Relaxed crystal structures

In2GeSe (I-42d), relaxed in r2SCAN+rVV10:
{"group": "I-42d", "cell": {"a": 6.122, "c": 12.458}, "sites": [["In", "8d", 0.2283, 0.25, 0.125], ["Ge", "4a", 0, 0, 0], ["Se", "4b", 0, 0, 0.5]]}

MgGeN2 (I-42d), relaxed in r2SCAN+rVV10:
{"group": "I-42d", "cell": {"a": 4.675, "c": 8.532}, "sites": [["Mg", "4a", 0, 0, 0], ["Ge", "4b", 0, 0, 0.5], ["N", "8d", 0.2885, 0.25, 0.125]]}

BeCN2 (I-42d), relaxed in r2SCAN+rVV10:
{"group": "I-42d", "cell": {"a": 3.744, "c": 6.944}, "sites": [["Be", "4a", 0, 0, 0], ["C", "4b", 0, 0, 0.5], ["N", "8d", 0.2949, 0.25, 0.125]]}

BeSiP2 (I-42d), relaxed in r2SCAN+rVV10:
{"group": "I-42d", "cell": {"a": 5.108, "c": 10.182}, "sites": [["Be", "4a", 0, 0, 0], ["Si", "4b", 0, 0, 0.5], ["P", "8d", 0.2362, 0.25, 0.125]]}

BeSiN2 (I-42d), relaxed in r2SCAN+rVV10:
{"group": "I-42d", "cell": {"a": 4.045, "c": 8.108}, "sites": [["Be", "4a", 0, 0, 0], ["Si", "4b", 0, 0, 0.5], ["N", "8d", 0.2553, 0.25, 0.125]]}

BeGeN2 (I-42d), relaxed in r2SCAN+rVV10:
{"group": "I-42d", "cell": {"a": 4.17, "c": 8.416}, "sites": [["Be", "4a", 0, 0, 0], ["Ge", "4b", 0, 0, 0.5], ["N", "8d", 0.2316, 0.25, 0.125]]}

BeSiN2 (I-42d), relaxed in r2SCANh:
{"group": "I-42d", "cell": {"a": 4.041, "c": 8.102}, "sites": [["Be", "4a", 0, 0, 0], ["Si", "4b", 0, 0, 0.5], ["N", "8d", 0.2559, 0.25, 0.125]]}

GaAlN2 (I-42d), relaxed in r2SCAN+rVV10:
{"group": "I-42d", "cell": {"a": 4.424, "c": 8.858}, "sites": [["Al", "4a", 0, 0, 0], ["Ga", "4b", 0, 0, 0.5], ["N", "8d", 0.2375, 0.25, 0.125]]}

Be2SeS (I-42d), relaxed in r2SCAN+rVV10:
{"group": "I-42d", "cell": {"a": 5.003, "c": 9.999}, "sites": [["S", "4a", 0, 0, 0], ["Se", "4b", 0, 0, 0.5], ["Be", "8d", 0.2319, 0.25, 0.125]]}

CuPN2 (I-42d), relaxed in r2SCAN+rVV10:
{"group": "I-42d", "cell": {"a": 4.447, "c": 7.685}, "sites": [["Cu", "4a", 0, 0, 0], ["P", "4b", 0, 0, 0.5], ["N", "8d", 0.3329, 0.25, 0.125]]}

BeSiN2 (Pna21), relaxed in r2SCAN+rVV10:
{"group": "Pna2_1", "cell": {"a": 4.965, "b": 5.734, "c": 4.668}, "sites": [["Be", "4a", 0.0829, 0.1252, 0], ["Si", "4a", 0.0852, 0.625, -0.0004], ["N", "4a", 0.0793, 0.6223, 0.3742], ["N", "4a", 0.0845, 0.1279, 0.3792]]}

BeSiN2 (Pca21), relaxed in r2SCAN+rVV10:
{"group": "Pca2_1", "cell": {"a": 4.963, "b": 5.727, "c": 9.342}, "sites": [["Be", "4a", 0.9165, 0.8752, 0], ["Si", "4a", 0.9193, 0.3748, -0.0001], ["Be", "4a", 0.2494, 0.3751, 0.2495], ["Si", "4a", 0.2499, 0.8752, 0.2494], ["N", "4a", 0.9188, 0.8777, 0.1892], ["N", "4a", 0.9135, 0.3723, 0.1865], ["N", "4a", 0.25, 0.3778, 0.4387], ["N", "4a", 0.247, 0.8723, 0.4363]]}
